Relaxed crystal structures

UBN (Cmcm), relaxed in PBE:
{"group": "Cmcm", "cell": {"a": 3.59, "b": 11.819, "c": 3.276}, "sites": [["U", "4c", 0, 0.1372, 0.25], ["B", "4c", 0, 0.4661, 0.25], ["N", "4c", 0, 0.338, 0.25]]}

UB2C (R-3m), relaxed in PBE:
{"group": "R-3m", "cell": {"a": 6.542, "c": 10.689}, "sites": [["U", "3a", 0, 0, 0], ["U", "6c", 0, 0, 0.3102], ["B", "18g", 0.2709, 0, 0.5], ["C", "9d", 0.5, 0, 0.5]]}

U2ZrB4H2 (R-3m), relaxed in PBE:
{"group": "R-3m", "cell": {"a": 3.142, "c": 66.294}, "sites": [["U", "3a", 0, 0, 0], ["U", "3b", 0, 0, 0.5], ["U", "6c", 0, 0, 0.4399], ["Zr", "6c", 0, 0, 0.3835], ["B", "6c", 0, 0, 0.1968], ["B", "6c", 0, 0, 0.1366], ["B", "6c", 0, 0, 0.2572], ["B", "6c", 0, 0, 0.0765], ["H", "6c", 0, 0, 0.0344], ["H", "6c", 0, 0, 0.3521]]}

U7Sn2B10 (P-3m1), relaxed in PBE:
{"group": "P-3m1", "cell": {"a": 3.091, "c": 31.187}, "sites": [["U", "1a", 0, 0, 0], ["U", "2c", 0, 0, 0.1799], ["U", "2c", 0, 0, 0.3069], ["U", "2c", 0, 0, 0.4356], ["Sn", "2d", "1/3", "2/3", 0.0894], ["B", "2d", "1/3", "2/3", 0.2424], ["B", "2d", "1/3", "2/3", 0.7578], ["B", "2d", "1/3", "2/3", 0.3712], ["B", "2d", "1/3", "2/3", 0.6288], ["B", "2d", "1/3", "2/3", 0.5]]}

U7Pb2B10 (P-3m1), relaxed in PBE:
{"group": "P-3m1", "cell": {"a": 3.11, "c": 31.567}, "sites": [["U", "1a", 0, 0, 0], ["U", "2c", 0, 0, 0.185], ["U", "2c", 0, 0, 0.3097], ["U", "2c", 0, 0, 0.4366], ["Pb", "2d", "1/3", "2/3", 0.0917], ["B", "2d", "1/3", "2/3", 0.2462], ["B", "2d", "1/3", "2/3", 0.754], ["B", "2d", "1/3", "2/3", 0.3731], ["B", "2d", "1/3", "2/3", 0.6269], ["B", "2d", "1/3", "2/3", 0.5]]}
